Relaxed crystal structures

KNiO3 (P63/mmc), relaxed in r2SCAN+U:
{"group": "P6_3/mmc", "cell": {"a": 5.733, "c": 4.829}, "sites": [["K", "2d", "1/3", "2/3", 0.75], ["Ni", "2a", 0, 0, 0], ["O", "6h", 0.14, 0.28, 0.25]]}

Ba2YNiO6 (Fm-3m), relaxed in r2SCAN+U:
{"group": "Fm-3m", "cell": {"a": 8.197}, "sites": [["Ba", "8c", 0.25, 0.25, 0.25], ["Ni", "4a", 0, 0, 0], ["Y", "4b", 0.5, 0.5, 0.5], ["O", "24e", 0.2294, 0, 0]]}

SrNiO3 (P63/mmc), relaxed in PBEsol:
{"group": "P6_3/mmc", "cell": {"a": 5.331, "c": 4.745}, "sites": [["Sr", "2d", "1/3", "2/3", 0.75], ["Ni", "2a", 0, 0, 0], ["O", "6h", 0.1553, 0.3106, 0.25]]}

Sr3Ni4O12 (P-6m2), relaxed in r2SCAN+U:
{"group": "P-6m2", "cell": {"a": 5.352, "c": 9.603}, "sites": [["Sr", "1f", "2/3", "1/3", 0.5], ["Sr", "2h", "1/3", "2/3", 0.2259], ["Ni", "2g", 0, 0, 0.1268], ["Ni", "2g", 0, 0, 0.3761], ["O", "3j", 0.152, -0.152, 0], ["O", "3k", 0.1541, -0.1541, 0.5], ["O", "6n", -0.151, 0.151, 0.251]]}

K2NiO3 (Cmcm), relaxed in r2SCAN+U:
{"group": "Cmcm", "cell": {"a": 8.323, "b": 9.6, "c": 4.861}, "sites": [["K", "8g", 0.3068, 0.1561, 0.25], ["Ni", "4a", 0, 0, 0], ["O", "4c", 0, 0.151, 0.25], ["O", "8g", 0.1501, -0.0747, 0.25]]}

La2Ni3O9 (R-3m), relaxed in r2SCAN+U:
{"group": "R-3m", "cell": {"a": 5.299, "c": 21.07}, "sites": [["La", "6c", 0, 0, 0.2422], ["Ni", "3b", 0, 0, 0.5], ["Ni", "6c", 0, 0, 0.3849], ["O", "9e", 0.5, 0, 0], ["O", "18h", 0.1811, -0.1811, 0.1092]]}

NiO2 (Pnnm), relaxed in r2SCAN+U:
{"group": "Pnnm", "cell": {"a": 4.135, "b": 4.474, "c": 2.872}, "sites": [["Ni", "2a", 0, 0, 0], ["O", "4g", 0.2519, 0.3534, 0]]}

NiO2 (Pnnm), no spin, relaxed in r2SCAN+U:
{"group": "Pnnm", "cell": {"a": 4.18, "b": 4.325, "c": 2.831}, "sites": [["Ni", "2a", 0, 0, 0], ["O", "4g", 0.2616, 0.3487, 0]]}

CdNiO3 (P63/mmc), relaxed in r2SCAN+U:
{"group": "P6_3/mmc", "cell": {"a": 5.102, "c": 4.763}, "sites": [["Cd", "2d", "1/3", "2/3", 0.75], ["Ni", "2a", 0, 0, 0], ["O", "6h", 0.16, 0.32, 0.25]]}

MgNiO3 (P6322), relaxed in r2SCAN+U:
{"group": "P6_322", "cell": {"a": 4.927, "c": 4.698}, "sites": [["Mg", "2c", "1/3", "2/3", 0.25], ["Ni", "2b", 0, 0, 0.25], ["O", "6g", 0.2921, 0, 0]]}
